Relaxed structures: Sr(001) on LaOCl(001) (matlockite structure)

The metal film is strained to fit the substrate, and the learned potential PET-MAD placed it. DFT then relaxed the substrate's upper half and the film's two nearest planes, with the rest of the film rigid.

The interface (32 Cl, 32 La, 32 O and 28 Sr atoms), relaxed in r2SCAN+rVV10:
124
Lattice="4.1015 8.203 0 -12.3046 8.203 0 0 0 35.1551" pbc="T T F"
Cl -2.052 4.1 5.5
Cl 2.05 4.1 5.5
Cl -10.255 8.202 5.5
Cl -6.153 8.202 5.5
Cl -2.052 8.202 5.5
Cl 2.05 8.202 5.5
Cl -6.153 12.303 5.5
Cl -2.052 12.303 5.5
La -0.002 2.05 6.896
La -8.205 6.151 6.896
La -4.103 6.151 6.896
La -0.002 6.151 6.896
La -8.205 10.253 6.896
La -4.103 10.253 6.896
La -0.001 10.253 6.896
La -8.204 14.354 6.896
O -2.053 2.05 8.108
O -4.103 4.1 8.108
O -0.002 4.1 8.108
O -6.154 6.151 8.108
O -2.053 6.151 8.108
O 2.049 6.151 8.108
O -8.205 8.202 8.108
O -4.103 8.202 8.108
O -0.002 8.202 8.108
O 4.1 8.202 8.108
O -10.256 10.253 8.108
O -6.154 10.253 8.108
O -2.053 10.253 8.108
O -8.205 12.303 8.108
O -4.103 12.303 8.108
O -6.154 14.354 8.108
La -2.052 4.1 9.319
La 2.049 4.1 9.319
La -10.255 8.202 9.319
La -6.154 8.202 9.319
La -2.052 8.202 9.319
La 2.049 8.202 9.319
La -6.154 12.303 9.319
La -2.052 12.303 9.319
Cl 0 2.051 10.651
Cl -8.203 6.152 10.651
Cl -4.101 6.152 10.651
Cl 0 6.152 10.651
Cl -8.203 10.254 10.651
Cl -4.101 10.254 10.651
Cl 0 10.254 10.651
Cl -8.203 14.355 10.651
Cl -2.061 4.101 12.467
Cl -10.253 8.195 12.474
Cl -6.152 8.202 12.473
Cl -2.051 8.21 12.475
Cl 2.05 8.202 12.469
Cl -10.244 12.303 12.467
Cl -6.152 12.306 12.476
Cl -2.051 12.301 12.477
La -0.001 2.049 13.786
La -8.195 6.153 13.804
La -4.104 6.157 13.801
La 0.001 6.15 13.786
La -8.2 10.246 13.8
La -4.11 10.25 13.804
La 0.001 10.256 13.802
La -8.204 14.35 13.801
O -0.003 0.004 15.023
O -2.05 2.045 15.011
O -4.103 4.104 15.024
O 0 4.1 14.979
O -6.142 6.148 15.024
O -2.051 6.159 15.012
O 2.049 6.156 15.011
O -8.203 8.191 15.026
O -4.101 8.212 15.027
O 0.003 8.196 15.024
O -10.254 10.244 15.012
O -6.164 10.255 15.023
O -2.056 10.253 15.031
O -8.202 12.298 15.023
O -4.101 12.303 15.024
O -6.148 14.354 15.029
La -6.15 4.1 16.22
La -2.038 4.106 16.219
La 2.039 4.093 16.218
La -10.255 8.206 16.216
La -2.049 8.197 16.217
La 2.051 8.201 16.217
La -6.155 12.304 16.22
La -6.152 8.202 16.259
Cl 0.027 10.232 17.578
Cl -8.233 14.376 17.573
Cl 0.011 2.193 17.651
Cl -0.012 6.004 17.651
Cl -8.072 6.113 17.661
Cl -4.062 6.248 17.666
Cl -8.247 10.158 17.666
Cl -4.248 10.293 17.659
Sr -0.002 4.097 20.328
Sr -6.821 5.634 20.462
Sr -3.088 7.223 20.511
Sr -9.222 9.175 20.511
Sr 0.33 10.077 20.495
Sr -5.492 10.768 20.462
Sr -8.535 14.517 20.49
Sr -0.31 1.178 23.427
Sr 0.304 7.015 23.429
Sr -3.214 4.626 23.535
Sr -6.156 8.2 23.535
Sr -2.625 10.542 23.462
Sr -9.098 11.772 23.535
Sr -5.585 14.06 23.462
Sr -0.004 4.097 26.473
Sr -6.449 5.269 26.473
Sr -2.933 7.613 26.473
Sr -9.379 8.785 26.473
Sr 0.582 9.957 26.473
Sr -5.863 11.128 26.473
Sr -8.793 14.644 26.473
Sr -0.297 1.168 29.506
Sr -3.226 4.683 29.506
Sr 0.289 7.027 29.506
Sr -6.156 8.199 29.506
Sr -2.64 10.542 29.506
Sr -9.086 11.714 29.506
Sr -5.57 14.058 29.506

The strained film alone (28 Sr atoms), relaxed in r2SCAN+rVV10:
28
Lattice="4.1015 8.203 0 -12.3046 8.203 0 0 0 35.1551" pbc="T T F"
Sr -0.003 4.096 20.538
Sr -6.514 5.352 20.63
Sr -2.976 7.552 20.609
Sr -9.335 8.845 20.609
Sr 0.535 9.965 20.586
Sr -5.798 11.047 20.629
Sr -8.746 14.636 20.584
Sr -0.306 1.178 23.509
Sr -3.229 4.671 23.519
Sr 0.299 7.016 23.508
Sr -2.63 10.536 23.507
Sr -9.083 11.727 23.519
Sr -5.58 14.064 23.507
Sr -6.156 8.199 23.562
Sr -0.004 4.097 26.473
Sr -6.449 5.269 26.473
Sr -2.933 7.613 26.473
Sr -9.379 8.785 26.473
Sr 0.582 9.957 26.473
Sr -5.863 11.128 26.473
Sr -8.793 14.644 26.473
Sr -0.297 1.168 29.506
Sr -3.226 4.683 29.506
Sr 0.289 7.027 29.506
Sr -6.156 8.199 29.506
Sr -2.64 10.542 29.506
Sr -9.086 11.714 29.506
Sr -5.57 14.058 29.506

The substrate's slab alone (32 Cl, 32 La and 32 O atoms), relaxed in r2SCAN+rVV10:
96
Lattice="4.1015 8.203 0 -12.3046 8.203 0 0 0 35.1551" pbc="T T F"
Cl -2.052 4.1 5.5
Cl 2.05 4.1 5.5
Cl -10.255 8.202 5.5
Cl -6.153 8.202 5.5
Cl -2.052 8.202 5.5
Cl 2.05 8.202 5.5
Cl -6.153 12.303 5.5
Cl -2.052 12.303 5.5
La -0.002 2.05 6.896
La -8.205 6.151 6.896
La -4.103 6.151 6.896
La -0.002 6.151 6.896
La -8.205 10.253 6.896
La -4.103 10.253 6.896
La -0.001 10.253 6.896
La -8.204 14.354 6.896
O -2.053 2.05 8.108
O -4.103 4.1 8.108
O -0.002 4.1 8.108
O -6.154 6.151 8.108
O -2.053 6.151 8.108
O 2.049 6.151 8.108
O -8.205 8.202 8.108
O -4.103 8.202 8.108
O -0.002 8.202 8.108
O 4.1 8.202 8.108
O -10.256 10.253 8.108
O -6.154 10.253 8.108
O -2.053 10.253 8.108
O -8.205 12.303 8.108
O -4.103 12.303 8.108
O -6.154 14.354 8.108
La -2.052 4.1 9.319
La 2.049 4.1 9.319
La -10.255 8.202 9.319
La -6.154 8.202 9.319
La -2.052 8.202 9.319
La 2.049 8.202 9.319
La -6.154 12.303 9.319
La -2.052 12.303 9.319
Cl 0 2.051 10.651
Cl -8.203 6.152 10.651
Cl -4.101 6.152 10.651
Cl 0 6.152 10.651
Cl -8.203 10.254 10.651
Cl -4.101 10.254 10.651
Cl 0 10.254 10.651
Cl -8.203 14.355 10.651
Cl -6.152 4.101 12.461
Cl -2.051 4.101 12.461
Cl 2.051 4.102 12.461
Cl -10.254 8.203 12.461
Cl -6.152 8.203 12.461
Cl -2.051 8.203 12.461
Cl 2.051 8.203 12.461
Cl -6.152 12.305 12.461
La -0.001 2.05 13.79
La -8.205 6.152 13.79
La -4.103 6.152 13.79
La -0.001 6.152 13.79
La -8.204 10.253 13.79
La -4.103 10.253 13.79
La -0.002 10.253 13.79
La -8.205 14.355 13.79
O -2.053 2.05 15.001
O -4.103 4.101 15
O -0.002 4.101 15
O -6.154 6.151 15.001
O -2.053 6.151 15.001
O 2.049 6.151 15.001
O -8.205 8.202 15
O -4.103 8.202 15
O -0.002 8.202 15
O 4.1 8.202 15
O -10.256 10.253 15.001
O -6.154 10.253 15.001
O -2.053 10.253 15.001
O -8.205 12.304 15
O -4.103 12.304 15
O -6.154 14.354 15.001
La -2.052 4.101 16.211
La 2.049 4.101 16.211
La -10.255 8.202 16.211
La -6.154 8.202 16.211
La -2.052 8.202 16.211
La 2.049 8.202 16.211
La -6.154 12.304 16.211
La -2.052 12.304 16.211
Cl -0.001 2.05 17.608
Cl -8.204 6.151 17.608
Cl -4.103 6.151 17.608
Cl -0.001 6.151 17.608
Cl -8.204 10.253 17.608
Cl -4.103 10.253 17.608
Cl -0.001 10.253 17.608
Cl -8.204 14.354 17.608

The strained film alone (28 Sr atoms), relaxed in r2SCAN+rVV10:
28
Lattice="4.1015 8.203 0 -12.3046 8.203 0 0 0 35.1551" pbc="T T F"
Sr -0.189 4.502 20.031
Sr -6.634 5.674 20.031
Sr 3.327 6.846 20.031
Sr -3.119 8.017 20.031
Sr -9.564 9.189 20.031
Sr 0.397 10.361 20.031
Sr -6.048 11.533 20.031
Sr -0.481 1.581 22.948
Sr -3.41 5.096 22.948
Sr 0.105 7.44 22.948
Sr -6.34 8.612 22.948
Sr -2.824 10.956 22.948
Sr -9.27 12.128 22.948
Sr -5.754 14.471 22.948
Sr -0.194 4.513 25.936
Sr -6.639 5.685 25.936
Sr 3.322 6.856 25.936
Sr -3.124 8.028 25.936
Sr -9.569 9.2 25.936
Sr 0.392 10.372 25.936
Sr -6.053 11.544 25.936
Sr -0.487 1.583 28.969
Sr -3.417 5.099 28.969
Sr 0.099 7.442 28.969
Sr -6.346 8.614 28.969
Sr -2.831 10.958 28.969
Sr -9.276 12.13 28.969
Sr -5.76 14.474 28.969
